Relaxed point defects in GeZrO4 (I41/a)

Each is one defect in a periodic cell, named by the atoms that it adds and removes. Nearby atoms may have rearranged, and its site needn't be the most stable one. Unless it was free, the lattice is the bulk crystal's, which may come from another functional.

O in place of one Ge atom (Ge15O65Zr16, charge -3, atomic moments summing to 0.9 μB), loosely relaxed in r2SCAN:
96
Lattice="-9.745 0 0 0 -9.745 0 -4.8725 -4.8725 10.5941" pbc="T T T"
Zr -2.465 -7.354 0.032
Ge -9.718 -4.892 0.017
Zr -2.398 -2.445 0.029
Ge -4.893 -0.013 0.019
Zr -7.347 -7.374 0.068
O -6.243 -0.803 0.848
O -3.665 -8.883 0.948
O -1.278 -5.753 0.879
O -6.184 -5.699 0.851
O -3.545 -4.058 0.881
O -8.476 -3.959 0.886
O -1.415 -0.956 0.964
O -8.479 -8.644 1.157
O -1.418 -8.155 1.846
O -6.134 -8.128 1.799
O -3.559 -6.455 1.775
O -8.449 -6.309 1.768
O -6.16 -3.293 1.818
O -1.283 -3.319 1.792
O -8.403 -1.568 1.779
O -3.663 -1.608 1.756
Ge -9.661 -7.431 2.465
Zr -2.419 -9.818 2.61
Zr -7.362 -9.687 2.623
Zr -2.367 -4.936 2.646
Zr -7.265 -4.844 2.641
Ge -9.708 -2.429 2.595
Ge -4.826 -7.319 2.67
Ge -4.881 -2.459 2.714
O -10.574 -10.933 3.542
O -5.729 -10.87 3.543
O -10.526 -6.091 3.468
O -5.672 -5.991 3.519
O -3.979 -3.762 3.545
O -8.86 -3.712 3.524
O -8.908 -8.576 3.622
O -4.006 -8.615 3.566
O -8.141 -10.857 4.43
O -3.296 -10.936 4.39
O -6.451 -8.591 4.423
O -8.089 -5.982 4.447
O -3.246 -6.047 4.403
O -11.308 -3.792 4.432
O -11.35 -8.709 4.462
O -6.417 -3.737 4.47
Ge -7.309 -12.172 5.29
Zr -9.724 -9.74 5.302
Zr -4.868 -9.739 5.288
Ge -12.142 -7.347 5.282
Ge -7.274 -7.296 5.329
Zr -9.704 -4.909 5.275
Zr -4.822 -4.892 5.309
Ge -12.157 -2.464 5.267
O -10.823 -6.499 6.135
O -8.612 -3.282 6.145
O -5.983 -11.363 6.168
O -10.886 -11.337 6.159
O -8.561 -8.156 6.21
O -3.697 -8.171 6.183
O -5.935 -6.459 6.152
O -3.717 -3.29 6.165
O -3.704 -10.605 7.025
O -5.994 -8.914 7.047
O -3.659 -5.722 7.012
O -8.592 -10.613 7.054
O -10.835 -8.899 7.071
O -8.574 -5.706 7.077
O -10.863 -4.039 7.06
O -5.948 -4.069 7.224
Zr -9.748 -12.189 7.941
Zr -4.825 -12.152 7.926
Ge -12.14 -9.777 7.915
Ge -7.291 -9.747 7.938
Zr -9.705 -7.31 7.96
Zr -4.79 -7.289 8.003
Ge -12.173 -4.863 7.969
Ge -7.28 -4.93 8.075
O -6.553 -6.42 8.725
O -12.991 -13.283 8.807
O -8.177 -13.287 8.787
O -11.291 -11.052 8.792
O -6.457 -11.061 8.792
O -13.008 -8.541 8.816
O -8.213 -8.524 8.835
O -11.27 -6.157 8.79
O -13.717 -6.301 9.583
O -10.6 -13.327 9.722
O -8.904 -11.06 9.726
O -13.725 -11.027 9.701
O -5.741 -8.522 9.713
O -10.575 -8.39 9.731
O -8.839 -6.111 9.706
O -5.473 -12.953 9.92
O -6.295 -14.062 10.02
Zr -12.292 -7.23 10.524
Ge -9.743 -9.724 10.573

Zr in place of one O atom (Ge16O63Zr17, charge +2, atomic moments summing to 1.5 μB), loosely relaxed in r2SCAN:
96
Lattice="-9.745 0 0 0 -9.745 0 -4.8725 -4.8725 10.5941" pbc="T T T"
Zr -7.208 -7.018 0.018
Ge -0.284 -9.236 0.467
O -3.549 -8.809 0.943
O -1.356 -5.708 0.887
O -6.097 -5.579 0.898
O -8.529 -4.145 0.917
O -3.543 -3.961 0.896
O -6.024 -0.835 0.915
O -1.463 -0.771 0.913
O -1.254 -3.231 1.75
O -8.351 -1.509 1.7
O -1.165 -8.15 1.761
O -6.175 -8.08 1.809
O -8.409 -6.526 1.767
O -3.567 -6.411 1.791
O -6.211 -3.282 1.802
O -3.587 -1.572 1.784
Ge -4.866 -2.461 2.627
Ge -9.681 -2.367 2.588
Zr -2.475 -9.782 2.704
Ge -4.838 -7.285 2.682
Zr -7.308 -4.875 2.694
Zr -2.418 -4.819 2.659
Zr -7.147 -9.745 2.77
Ge -9.673 -7.266 2.791
O -10.55 -10.848 3.501
O -8.84 -8.666 3.481
O -5.736 -6.004 3.547
O -10.582 -5.948 3.525
O -8.859 -3.668 3.507
O -4.022 -3.729 3.543
O -5.67 -10.941 3.599
O -4.012 -8.596 3.57
O -8.125 -10.884 4.426
O -3.248 -10.873 4.435
O -11.25 -8.511 4.371
O -8.213 -6.081 4.367
O -3.308 -6.029 4.391
O -6.489 -3.786 4.443
O -11.303 -3.713 4.403
O -6.429 -8.612 4.468
Zr -4.864 -9.774 5.338
Zr -9.715 -9.741 5.273
Ge -7.308 -7.31 5.313
Ge -2.457 -7.312 5.284
Zr -4.907 -4.918 5.282
Zr -9.702 -4.809 5.274
Ge -12.17 -2.443 5.296
Ge -7.284 -2.441 5.295
O -5.969 -11.392 6.188
O -10.92 -11.263 6.182
O -3.65 -8.255 6.218
O -8.642 -8.128 6.155
O -6.018 -6.478 6.175
O -11.015 -6.312 6.207
O -3.609 -3.431 6.208
O -8.598 -3.246 6.177
O -3.753 -10.703 7.036
O -10.865 -8.847 7.024
O -3.827 -5.81 6.988
O -8.601 -5.71 7.035
O -10.792 -3.948 7.007
O -8.615 -10.57 7.051
O -6.003 -8.917 7.052
O -6.049 -4.038 7.091
Ge -12.174 -4.898 7.537
Ge -12.166 -9.793 7.779
Zr -9.733 -12.138 7.911
Ge -7.317 -9.71 7.934
Zr -9.744 -7.265 7.926
Zr -4.923 -12.238 7.962
Zr -4.865 -7.345 7.982
Ge -7.327 -4.887 7.997
O -13.049 -13.493 8.714
O -11.383 -6.068 8.743
O -11.35 -11.043 8.778
O -6.518 -11.035 8.81
O -13.049 -8.663 8.832
O -8.2 -8.455 8.824
O -6.476 -6.218 8.814
O -8.324 -13.408 8.877
O -5.944 -13.247 9.686
O -13.84 -11.16 9.741
O -8.969 -11.05 9.705
O -5.78 -8.522 9.677
O -10.552 -8.432 9.653
O -13.78 -6.485 9.714
O -8.884 -6.186 9.701
O -10.723 -13.368 9.815
Zr -12.53 -4.989 10.364
Ge -4.941 -9.809 10.544
Zr -12.226 -7.659 10.545
Ge -9.594 -14.569 10.571
Zr -7.394 -12.069 10.58
Ge -9.655 -9.657 10.56
Zr -7.244 -7.267 10.589

Zr in place of one O atom (Ge16O63Zr17, charge +4), loosely relaxed in r2SCAN:
96
Lattice="-9.745 0 0 0 -9.745 0 -4.8725 -4.8725 10.5941" pbc="T T T"
Zr -2.507 -7.234 0.011
Zr -7.122 -6.909 0.026
Zr -2.362 -2.359 0.042
Zr -7.406 -2.873 0.088
Ge -9.935 -9.21 0.549
O -6.076 -5.469 0.829
O -6.217 -0.778 0.755
O -1.385 -5.712 0.89
O -3.569 -3.921 0.937
O -1.388 -0.754 0.948
O -3.569 -8.817 0.974
O -8.578 -4.202 0.963
O -6.217 -8.136 1.772
O -1.111 -8.144 1.791
O -8.354 -6.562 1.761
O -3.578 -6.443 1.796
O -1.289 -3.23 1.775
O -8.4 -1.56 1.79
O -3.629 -1.519 1.761
O -6.247 -3.238 1.851
Ge -4.837 -2.474 2.633
Zr -2.456 -9.77 2.721
Ge -4.861 -7.334 2.653
Zr -7.297 -4.889 2.721
Zr -2.439 -4.845 2.66
Ge -9.728 -2.405 2.66
Zr -7.199 -9.821 2.78
Ge -9.615 -7.241 2.838
O -8.845 -8.711 3.477
O -5.757 -6.05 3.524
O -10.589 -5.949 3.522
O -8.853 -3.703 3.541
O -10.586 -10.881 3.572
O -5.676 -10.925 3.56
O -4.009 -8.587 3.594
O -4.032 -3.736 3.565
O -8.246 -6.161 4.335
O -3.279 -10.893 4.427
O -11.254 -8.531 4.385
O -3.337 -6.022 4.402
O -11.274 -3.712 4.384
O -8.116 -10.896 4.451
O -6.449 -8.657 4.458
O -6.503 -3.818 4.46
Ge -2.497 -7.338 5.245
Zr -9.719 -9.75 5.303
Zr -4.866 -9.783 5.339
Ge -7.315 -7.355 5.312
Zr -4.942 -4.951 5.278
Zr -9.665 -4.795 5.256
Ge -7.271 -2.454 5.314
Ge -12.125 -2.426 5.259
O -5.934 -11.413 6.178
O -10.927 -11.247 6.209
O -3.661 -8.259 6.241
O -8.651 -8.134 6.187
O -6.041 -6.502 6.169
O -11.102 -6.247 6.157
O -3.498 -3.521 6.18
O -8.566 -3.25 6.206
O -3.748 -10.711 7.043
O -10.876 -8.811 7.034
O -8.592 -5.72 7.028
O -10.713 -3.928 6.975
O -8.602 -10.578 7.063
O -6.034 -8.917 7.069
O -3.908 -5.795 7.051
O -6.034 -4.039 7.109
Ge -12.167 -4.87 7.213
Ge -12.183 -9.76 7.78
Zr -9.715 -12.136 7.919
Zr -9.757 -7.246 7.917
Zr -4.931 -12.221 7.976
Ge -7.327 -9.724 7.967
Zr -4.892 -7.377 7.982
Ge -7.32 -4.897 7.997
O -12.981 -13.37 8.63
O -11.38 -5.984 8.58
O -11.312 -10.965 8.796
O -6.477 -11.019 8.845
O -6.477 -6.236 8.827
O -8.29 -13.419 8.907
O -13.061 -8.643 8.866
O -8.276 -8.543 8.915
O -5.858 -13.258 9.739
O -8.948 -11.067 9.722
O -5.775 -8.492 9.704
O -10.598 -8.323 9.686
O -8.904 -6.182 9.707
O -10.699 -13.316 9.798
O -13.796 -11.152 9.757
O -13.711 -6.467 9.799
Zr -12.475 -4.984 9.959
Ge -9.572 -9.567 10.432
Ge -4.982 -9.84 10.524
Ge -9.596 -14.556 10.566

Zr in place of one O atom (Ge16O63Zr17, charge +6), loosely relaxed in r2SCAN:
96
Lattice="-9.745 0 0 0 -9.745 0 -4.8725 -4.8725 10.5941" pbc="T T T"
Ge -0.047 -4.799 0.007
Zr -2.478 -7.242 0.068
O -1.413 -0.731 0.492
O -3.624 -8.851 0.948
O -1.343 -5.677 0.864
O -6.263 -5.625 0.923
O -6.228 -0.725 0.858
O -8.568 -3.956 1.033
O -3.75 -3.926 0.974
Zr -9.629 -9.424 1.299
O -8.708 -7.395 1.422
O -1.353 -3.237 1.713
O -3.576 -1.555 1.729
O -8.46 -1.414 1.718
O -6.182 -8.131 1.819
O -3.581 -6.424 1.774
O -6.275 -3.142 1.84
O -1.337 -8.181 1.988
Zr -2.437 -4.847 2.629
Ge -9.707 -2.531 2.557
Ge -4.765 -2.547 2.567
Zr -2.619 -9.751 2.7
Ge -4.858 -7.283 2.665
Zr -7.199 -4.75 2.734
Zr -6.935 -9.863 2.824
O -10.52 -10.742 3.144
Ge -9.685 -7.306 3.056
O -8.835 -8.904 3.338
O -5.702 -5.977 3.535
O -10.532 -5.819 3.452
O -5.508 -11.001 3.628
O -4.006 -8.55 3.618
O -8.821 -3.658 3.616
O -3.988 -3.746 3.586
O -8.29 -6.329 4.139
O -8.059 -10.961 4.44
O -11.063 -8.409 4.395
O -3.225 -6.02 4.399
O -11.299 -3.662 4.385
O -3.108 -10.797 4.498
O -6.389 -8.668 4.466
O -6.437 -3.849 4.538
Ge -7.203 -12.196 5.349
Zr -9.658 -9.802 5.302
Ge -12.141 -7.309 5.315
Ge -7.282 -7.349 5.283
Zr -4.733 -4.915 5.309
Zr -9.818 -4.841 5.279
Ge -12.134 -12.181 5.369
Zr -4.786 -9.794 5.373
O -10.713 -11.4 6.124
O -8.58 -8.224 6.124
O -6.031 -6.41 6.113
O -5.881 -11.433 6.249
O -3.683 -8.176 6.182
O -10.891 -6.404 6.182
O -8.331 -3.459 6.344
O -3.656 -3.299 6.261
O -8.647 -5.827 6.882
O -10.859 -8.894 7.047
O -8.529 -10.656 7.059
O -3.609 -10.567 7.082
O -5.998 -8.943 7.059
O -3.715 -5.746 7.064
O -10.831 -4 7.078
Ge -7.543 -4.7 7.629
O -5.797 -4.136 7.573
Zr -4.847 -7.416 7.847
Zr -9.782 -7.306 7.923
Ge -12.175 -4.832 7.93
Zr -9.721 -12.144 7.992
Zr -4.749 -12.009 8.042
Ge -7.305 -9.758 7.986
Ge -12.126 -9.664 8.02
O -6.643 -6.186 8.614
O -11.272 -10.992 8.845
O -8.208 -8.478 8.839
O -13.036 -8.375 8.844
O -11.356 -6.141 8.83
O -8.145 -13.362 8.91
O -13.008 -13.314 8.915
O -6.438 -11.043 8.872
Ge -5.53 -5.004 9.336
O -10.566 -13.258 9.722
O -13.67 -10.86 9.709
O -10.677 -8.428 9.723
O -5.734 -8.385 9.67
O -8.952 -6.183 9.697
O -13.851 -6.005 9.675
O -8.896 -10.999 9.755
O -5.498 -13.147 10.069
Zr -7.399 -7.344 10.549
Zr -12.21 -7.216 10.545
Ge -9.718 -14.579 10.561
Zr -12.079 -12.081 10.552
Ge -9.799 -9.714 10.583

Zr in place of one O atom (Ge16O63Zr17, charge -2), loosely relaxed in r2SCAN:
96
Lattice="-9.745 0 0 0 -9.745 0 -4.8725 -4.8725 10.5941" pbc="T T T"
Zr -2.469 -7.208 0.013
Zr -7.38 -7.02 0.046
Zr -2.368 -2.41 0.032
Ge -4.801 -4.917 0.065
Ge -0.102 -4.784 0.138
Ge -9.907 -9.298 0.431
O -5.881 -0.654 0.77
O -3.483 -8.799 0.913
O -1.387 -5.71 0.931
O -3.595 -3.973 0.919
O -1.394 -0.802 0.943
O -6.121 -5.622 0.99
O -8.473 -4.02 0.974
O -8.021 -1.241 1.271
O -1.347 -3.347 1.732
O -1.14 -8.173 1.765
O -6.171 -8.008 1.816
O -8.504 -6.457 1.798
O -3.591 -6.401 1.797
O -6.206 -3.237 1.796
O -3.538 -1.586 1.816
Ge -9.644 -2.323 2.54
Zr -7.125 -9.683 2.571
Ge -4.857 -2.44 2.62
Zr -2.457 -9.769 2.718
Ge -4.85 -7.247 2.721
Zr -7.324 -4.863 2.734
Zr -2.443 -4.805 2.666
Ge -9.702 -7.277 2.848
O -8.849 -8.716 3.424
O -5.699 -10.898 3.52
O -4.019 -8.598 3.55
O -10.644 -5.968 3.565
O -5.749 -5.986 3.611
O -8.869 -3.888 3.622
O -4.05 -3.717 3.565
O -10.73 -10.78 3.657
O -8.16 -10.892 4.366
O -6.426 -8.616 4.443
O -11.246 -8.423 4.374
O -8.248 -6.201 4.357
O -3.353 -6.04 4.372
O -6.48 -3.756 4.449
O -11.35 -3.727 4.424
O -3.338 -10.904 4.463
Zr -9.773 -9.788 5.237
Ge -7.319 -12.165 5.264
Zr -4.902 -9.788 5.312
Ge -7.316 -7.365 5.325
Ge -2.508 -7.291 5.304
Zr -4.912 -4.901 5.324
Zr -9.69 -4.819 5.275
Ge -2.472 -2.461 5.316
O -8.643 -8.2 6.146
O -6.025 -11.356 6.16
O -10.963 -11.305 6.216
O -3.694 -8.29 6.173
O -6.094 -6.461 6.204
O -8.547 -3.265 6.211
O -11.067 -6.328 6.267
O -3.675 -3.393 6.251
O -3.846 -5.906 6.858
O -8.667 -10.595 7.046
O -10.888 -8.883 6.994
O -6.032 -8.934 7.041
O -8.606 -5.771 7.033
O -10.723 -3.979 6.95
O -3.787 -10.675 7.059
O -6.021 -4.041 7.127
Ge -12.08 -5.096 7.556
Ge -12.172 -9.813 7.81
Zr -9.796 -12.184 7.918
Ge -7.341 -9.759 7.891
Zr -4.928 -12.181 8.047
Zr -9.692 -7.399 7.984
Zr -4.851 -7.357 7.966
Ge -7.311 -4.944 7.959
O -6.583 -11.068 8.796
O -11.341 -11.031 8.798
O -13.013 -8.623 8.8
O -8.124 -8.486 8.83
O -6.433 -6.213 8.829
O -8.334 -13.502 8.879
O -11.205 -6.437 8.881
O -13.16 -12.989 9.03
O -13.703 -6.472 9.549
O -10.664 -13.284 9.696
O -5.946 -13.252 9.727
O -8.946 -11.107 9.734
O -10.5 -8.612 9.663
O -5.764 -8.465 9.718
O -8.793 -6.217 9.697
O -13.931 -10.909 9.793
Zr -12.444 -4.886 10.081
Ge -9.471 -14.474 10.401
Zr -12.124 -7.586 10.487

Zr in place of one O atom (Ge16O63Zr17, charge -4), loosely relaxed in r2SCAN:
96
Lattice="-9.745 0 0 0 -9.745 0 -4.8725 -4.8725 10.5941" pbc="T T T"
Zr -2.518 -7.189 0.022
Zr -2.37 -2.454 0.023
Ge -4.876 -4.914 0.064
Ge -9.856 -4.722 0.271
Ge -0.231 -9.323 0.392
O -3.425 -8.857 0.899
O -1.416 -5.75 0.902
O -6.171 -5.738 0.94
O -3.604 -4.028 0.899
O -1.387 -0.857 0.921
O -5.751 -0.698 0.859
O -8.414 -3.962 0.969
O -7.339 -8.312 1.37
O -7.966 -1.246 1.446
O -8.663 -6.278 1.735
O -1.288 -3.479 1.68
O -1.093 -8.206 1.79
O -3.555 -6.477 1.845
O -6.126 -3.302 1.781
O -3.45 -1.648 1.855
Ge -4.978 -7.499 2.524
Ge -4.815 -2.459 2.619
Ge -9.631 -2.396 2.556
Zr -7.104 -9.735 2.724
Zr -7.282 -4.886 2.713
Zr -2.483 -4.9 2.657
Zr -2.421 -9.77 2.758
Ge -9.647 -7.269 2.859
O -8.823 -8.702 3.514
O -4.024 -3.751 3.55
O -5.616 -10.937 3.577
O -10.673 -10.766 3.65
O -10.659 -6 3.569
O -5.736 -6.022 3.563
O -8.834 -3.927 3.641
O -3.875 -8.606 3.678
O -8.267 -6.254 4.304
O -8.13 -10.915 4.384
O -11.187 -8.445 4.399
O -3.288 -5.985 4.437
O -11.306 -3.714 4.388
O -6.449 -3.746 4.427
O -3.275 -10.93 4.48
O -6.376 -8.639 4.498
Zr -9.751 -9.782 5.254
Zr -4.795 -9.758 5.326
Ge -7.313 -7.371 5.301
Ge -2.45 -7.287 5.288
Zr -4.914 -4.953 5.275
Zr -9.71 -4.834 5.288
Ge -12.174 -2.492 5.322
Ge -7.276 -2.438 5.282
O -10.932 -11.299 6.201
O -6.005 -11.32 6.16
O -3.604 -8.265 6.235
O -8.571 -8.236 6.184
O -10.972 -6.385 6.243
O -6.15 -6.436 6.203
O -3.693 -3.388 6.202
O -8.513 -3.267 6.221
O -3.935 -5.874 6.879
O -10.698 -3.926 6.924
O -8.651 -10.592 7.042
O -10.839 -8.89 7.008
O -8.606 -5.759 7.021
O -3.758 -10.656 7.057
O -5.953 -8.924 7.082
O -6.044 -4.005 7.099
Ge -12.229 -4.887 7.629
Ge -12.183 -9.731 7.809
Zr -9.779 -12.169 7.901
Ge -7.336 -9.704 7.86
Ge -7.3 -4.943 7.931
Zr -5.003 -12.122 8.014
Zr -9.736 -7.335 7.982
Zr -4.814 -7.306 8.016
O -6.664 -11.062 8.775
O -11.358 -10.992 8.766
O -12.974 -8.522 8.805
O -8.116 -8.449 8.814
O -6.424 -6.19 8.827
O -8.351 -13.524 8.868
O -13.229 -12.993 8.9
O -11.121 -6.28 8.935
O -13.698 -6.337 9.596
O -10.643 -13.278 9.725
O -5.987 -13.238 9.711
O -8.989 -11.1 9.741
O -14.032 -10.808 9.739
O -10.502 -8.572 9.655
O -5.73 -8.443 9.742
O -8.75 -6.235 9.697
Zr -12.367 -4.818 10.32
Ge -9.44 -14.495 10.373
Zr -12.419 -11.834 10.468
Zr -12.068 -7.427 10.515

Zr in place of one O atom (Ge16O63Zr17, charge +3, atomic moments summing to 0.7 μB), loosely relaxed in r2SCAN:
96
Lattice="-9.745 0 0 0 -9.745 0 -4.8725 -4.8725 10.5941" pbc="T T T"
Ge -4.751 -9.708 0.013
Zr -7.158 -6.99 0.029
Zr -7.402 -2.884 0.026
Zr -2.381 -2.384 0.013
Ge -0.257 -9.258 0.483
O -6.188 -0.803 0.814
O -1.362 -5.718 0.892
O -6.067 -5.541 0.901
O -8.566 -4.204 0.934
O -3.556 -3.944 0.921
O -1.459 -0.773 0.928
O -3.563 -8.817 0.956
O -8.392 -1.505 1.746
O -1.142 -8.168 1.764
O -6.154 -8.13 1.814
O -8.367 -6.562 1.782
O -3.552 -6.431 1.804
O -6.25 -3.253 1.829
O -1.283 -3.218 1.766
O -3.662 -1.528 1.754
Ge -4.871 -2.471 2.643
Ge -9.71 -2.376 2.626
Zr -2.476 -9.781 2.713
Ge -4.832 -7.297 2.684
Zr -7.301 -4.897 2.711
Zr -2.421 -4.828 2.658
Zr -7.181 -9.761 2.78
Ge -9.661 -7.263 2.789
O -10.574 -10.855 3.539
O -8.845 -8.678 3.483
O -10.582 -5.958 3.524
O -8.854 -3.681 3.512
O -5.686 -10.914 3.572
O -3.997 -8.582 3.601
O -5.743 -6.028 3.553
O -4.026 -3.728 3.554
O -8.122 -10.879 4.436
O -3.275 -10.896 4.423
O -11.253 -8.523 4.381
O -8.214 -6.097 4.367
O -3.325 -6.021 4.4
O -6.485 -3.787 4.442
O -11.281 -3.706 4.387
O -6.447 -8.635 4.472
Zr -4.865 -9.773 5.343
Zr -9.717 -9.738 5.294
Ge -7.316 -7.326 5.319
Ge -2.481 -7.326 5.259
Zr -4.93 -4.935 5.287
Zr -9.676 -4.793 5.258
Ge -12.145 -2.435 5.277
Ge -7.276 -2.439 5.295
O -5.946 -11.403 6.177
O -10.932 -11.241 6.197
O -3.657 -8.251 6.235
O -8.658 -8.118 6.171
O -6.03 -6.494 6.181
O -11.079 -6.26 6.184
O -3.529 -3.499 6.198
O -8.584 -3.237 6.174
O -3.74 -10.719 7.029
O -10.872 -8.82 7.037
O -3.888 -5.797 7.035
O -8.595 -5.707 7.038
O -10.736 -3.928 6.981
O -8.599 -10.57 7.058
O -6.017 -8.917 7.062
O -6.034 -4.038 7.091
Ge -12.157 -4.89 7.34
Ge -12.156 -9.803 7.777
Zr -9.708 -12.143 7.92
Zr -9.76 -7.239 7.93
Zr -4.928 -12.227 7.963
Ge -7.325 -9.706 7.96
Zr -4.869 -7.373 7.983
Ge -7.314 -4.89 7.999
O -11.387 -6.013 8.648
O -12.995 -13.424 8.654
O -11.307 -11.011 8.795
O -6.47 -10.997 8.84
O -6.46 -6.22 8.827
O -8.265 -13.371 8.861
O -13.061 -8.702 8.854
O -8.241 -8.482 8.87
O -5.904 -13.247 9.7
O -13.812 -11.183 9.747
O -8.937 -11.042 9.712
O -5.78 -8.503 9.692
O -10.576 -8.374 9.688
O -8.895 -6.16 9.7
O -10.677 -13.343 9.794
O -13.71 -6.533 9.769
Zr -12.527 -4.954 10.117
Ge -4.972 -9.849 10.501
Ge -9.625 -9.624 10.515
Zr -7.388 -12.094 10.59

Zr in place of one O atom (Ge16O63Zr17, charge +1, atomic moments summing to 0.7 μB), loosely relaxed in r2SCAN:
96
Lattice="-9.745 0 0 0 -9.745 0 -4.8725 -4.8725 10.5941" pbc="T T T"
Ge -0.24 -9.256 0.445
O -3.537 -8.808 0.938
O -6.095 -5.651 0.919
O -1.352 -5.706 0.885
O -8.514 -4.116 0.916
O -3.548 -3.973 0.883
O -1.462 -0.764 0.895
O -5.97 -0.857 0.953
O -1.247 -3.24 1.747
O -8.335 -1.514 1.704
O -1.163 -8.158 1.756
O -6.208 -8.109 1.806
O -8.436 -6.51 1.762
O -3.558 -6.422 1.797
O -6.193 -3.308 1.785
O -3.561 -1.587 1.796
Ge -4.872 -2.456 2.607
Ge -9.668 -2.375 2.579
Zr -2.47 -9.779 2.694
Ge -4.862 -7.295 2.651
Zr -7.302 -4.88 2.67
Zr -2.425 -4.819 2.652
Zr -7.147 -9.75 2.816
Ge -9.681 -7.27 2.782
O -10.54 -10.848 3.484
O -8.843 -8.651 3.502
O -10.589 -5.953 3.524
O -5.729 -6.012 3.55
O -8.861 -3.678 3.509
O -4.024 -3.725 3.534
O -5.665 -10.962 3.62
O -4.026 -8.602 3.55
O -8.137 -10.896 4.443
O -3.235 -10.859 4.436
O -11.265 -8.524 4.365
O -8.203 -6.068 4.377
O -3.291 -6.013 4.394
O -6.487 -3.788 4.44
O -11.312 -3.716 4.403
O -6.424 -8.599 4.487
Zr -4.854 -9.765 5.338
Zr -9.725 -9.743 5.273
Ge -7.304 -7.295 5.326
Ge -2.447 -7.305 5.282
Zr -4.893 -4.909 5.276
Zr -9.715 -4.823 5.275
Ge -7.284 -2.452 5.302
Ge -12.179 -2.444 5.294
O -5.983 -11.378 6.195
O -10.901 -11.29 6.163
O -3.664 -8.229 6.2
O -8.631 -8.137 6.16
O -6.013 -6.46 6.185
O -10.963 -6.359 6.192
O -3.651 -3.389 6.2
O -8.6 -3.26 6.183
O -3.748 -10.691 7.029
O -10.871 -8.861 7.012
O -3.794 -5.79 6.982
O -8.604 -5.713 7.037
O -10.818 -3.964 7.012
O -8.625 -10.569 7.056
O -5.995 -8.914 7.054
O -6.046 -4.034 7.088
Ge -12.186 -4.881 7.631
Ge -12.168 -9.79 7.796
Zr -9.738 -12.145 7.917
Ge -7.317 -9.705 7.924
Zr -9.748 -7.28 7.928
Zr -4.931 -12.224 7.961
Zr -4.854 -7.323 7.995
Ge -7.327 -4.885 7.989
O -13.057 -13.458 8.747
O -11.357 -11.062 8.758
O -6.539 -11.044 8.795
O -13.058 -8.649 8.811
O -8.186 -8.435 8.803
O -6.488 -6.212 8.811
O -11.376 -6.078 8.773
O -8.315 -13.404 8.868
O -10.554 -8.46 9.637
O -5.924 -13.241 9.687
O -13.867 -11.118 9.718
O -8.973 -11.043 9.707
O -5.789 -8.518 9.678
O -13.804 -6.456 9.683
O -8.885 -6.193 9.701
O -10.708 -13.383 9.806
Zr -12.227 -7.585 10.5
Zr -12.505 -4.972 10.462
Ge -9.582 -14.572 10.573
Zr -7.388 -12.066 10.571
Zr -12.155 -11.939 10.576
Ge -4.932 -9.775 10.569
Ge -9.697 -9.677 10.591
Zr -7.247 -7.269 10.585

Zr in place of one O atom (Ge16O63Zr17, charge +5, atomic moments summing to 0.5 μB), loosely relaxed in r2SCAN:
96
Lattice="-9.745 0 0 0 -9.745 0 -4.8725 -4.8725 10.5941" pbc="T T T"
Zr -2.395 -7.324 0.04
Ge -4.853 -4.865 0.001
Zr -7.324 -2.39 0.023
Zr -2.463 -2.434 0.038
Ge -9.736 -4.853 0.052
O -3.641 -8.834 0.943
O -6.114 -5.748 0.9
O -1.311 -5.708 0.875
O -8.437 -3.983 0.9
O -3.622 -3.973 0.919
O -6.146 -0.833 0.918
O -1.596 -0.796 0.869
Zr -9.67 -9.62 1.115
O -8.497 -6.477 1.67
O -6.228 -8.139 1.789
O -3.531 -6.451 1.779
O -6.229 -3.276 1.784
O -1.258 -3.284 1.755
O -3.643 -1.591 1.799
O -1.217 -8.123 1.865
O -8.489 -1.508 1.851
Ge -4.878 -7.28 2.593
Zr -7.281 -4.906 2.615
Zr -2.441 -4.85 2.639
Ge -4.868 -2.529 2.636
Zr -2.595 -9.755 2.691
Zr -7.044 -9.813 2.76
Ge -9.647 -7.177 2.85
Ge -9.773 -2.507 2.783
O -8.866 -8.785 3.13
O -10.557 -10.756 3.391
O -5.729 -6.025 3.531
O -4.079 -8.572 3.558
O -10.639 -5.933 3.604
O -8.823 -3.763 3.593
O -4.002 -3.763 3.558
O -5.665 -11.023 3.65
O -8.3 -6.235 4.261
O -11.218 -3.605 4.349
O -11.249 -8.51 4.422
O -8.162 -10.957 4.458
O -3.217 -10.831 4.456
O -6.484 -8.666 4.462
O -3.281 -5.967 4.466
O -6.444 -3.828 4.476
Ge -12.139 -12.162 5.311
Zr -9.747 -9.784 5.298
Zr -4.836 -9.748 5.301
Ge -7.326 -7.339 5.301
Ge -2.456 -7.309 5.302
Zr -4.848 -4.885 5.273
Zr -9.733 -4.849 5.288
Ge -7.215 -2.443 5.299
O -10.78 -11.361 6.147
O -8.693 -8.159 6.097
O -5.899 -11.383 6.196
O -3.812 -8.093 6.159
O -6.098 -6.412 6.173
O -3.638 -3.321 6.187
O -11.119 -6.287 6.326
O -8.316 -3.447 6.332
O -3.614 -10.472 7.047
O -6.094 -8.995 7.039
O -8.651 -5.794 7.007
O -10.756 -3.97 7.034
O -8.595 -10.621 7.065
O -10.885 -8.864 7.052
O -3.902 -5.719 7.337
O -5.794 -4.01 7.34
Ge -7.44 -4.743 7.749
Ge -11.995 -4.997 7.755
Zr -4.738 -11.909 7.916
Zr -4.983 -7.557 7.892
Zr -9.7 -12.152 7.991
Ge -7.366 -9.813 8.042
Zr -9.741 -7.343 7.971
Ge -12.098 -9.657 8.07
O -13.036 -13.468 8.719
O -6.357 -5.984 8.73
O -11.314 -11.076 8.809
O -6.416 -11.086 8.841
O -8.129 -8.403 8.811
O -13.037 -8.337 8.821
Ge -4.839 -4.849 8.814
O -8.112 -13.327 8.906
O -11.303 -6.163 8.891
O -10.58 -13.305 9.719
O -8.81 -10.977 9.699
O -13.685 -10.923 9.664
O -10.657 -8.516 9.684
O -5.725 -8.451 9.7
O -8.875 -6.181 9.714
O -5.452 -13.313 9.972
O -13.821 -5.962 10.017
Zr -12.107 -12.144 10.581
Ge -9.722 -4.872 10.578
